Relaxed structures: Im-3m Na(110) on Pm-3m RuAl(110)

2 cells of Na(110) on 2 of RuAl(110), with [001] along [1-10]; the film is strained by +0.7% and +0.7% in the plane and −0.4% along its normal. The learned potential PET-MAD placed the film on the substrate, for up to three pairs of terminations. DFT then relaxed up to 6 Å on each side of the interface, with the rest of the substrate held and the rest of the film rigid, and the same atoms of each slab alone.

The interface (Al12Na8Ru12), relaxed in r2SCAN+rVV10:
32
Lattice="0 4.2124 0 -5.9573 0 0 0 0 35.84" pbc="T T F"
Ru -5.954 2.103 6.929
Ru -2.975 2.103 6.929
Al -4.465 4.21 6.963
Al -1.486 4.21 6.963
Al -4.466 2.102 9.002
Al -1.487 2.102 9.002
Ru -5.955 4.208 9.035
Ru -2.977 4.208 9.035
Ru -5.956 2.105 11.105
Ru -2.977 2.105 11.105
Al -4.467 4.211 11.12
Al -1.488 4.211 11.12
Ru -2.975 0 13.219
Ru -0.002 0 13.219
Al -4.467 2.107 13.205
Al -1.488 2.106 13.195
Al -4.468 0.003 15.306
Al -1.489 0.001 15.335
Ru -2.964 2.107 15.283
Ru -0.014 2.107 15.284
Al -4.467 2.127 17.284
Ru -5.927 0.008 17.441
Ru -3.011 0.009 17.438
Al -1.489 2.099 17.387
Na -1.519 3.798 20.008
Na -4.505 1.421 20.057
Na -1.54 1.604 23.093
Na -4.517 3.681 23.096
Na -4.556 1.6 26.087
Na -1.577 3.707 26.087
Na -1.577 1.604 29.032
Na -4.556 3.711 29.032

The strained slab of Im-3m Na(110) alone (Na8), relaxed in r2SCAN+rVV10:
8
Lattice="0 4.2124 0 -5.9573 0 0 0 0 22.4" pbc="T T F"
Na -4.541 1.614 6.785
Na -1.564 3.668 6.757
Na -1.616 1.587 9.698
Na -4.59 3.704 9.694
Na -4.56 1.616 12.629
Na -1.581 3.722 12.629
Na -1.581 1.62 15.573
Na -4.559 3.726 15.573
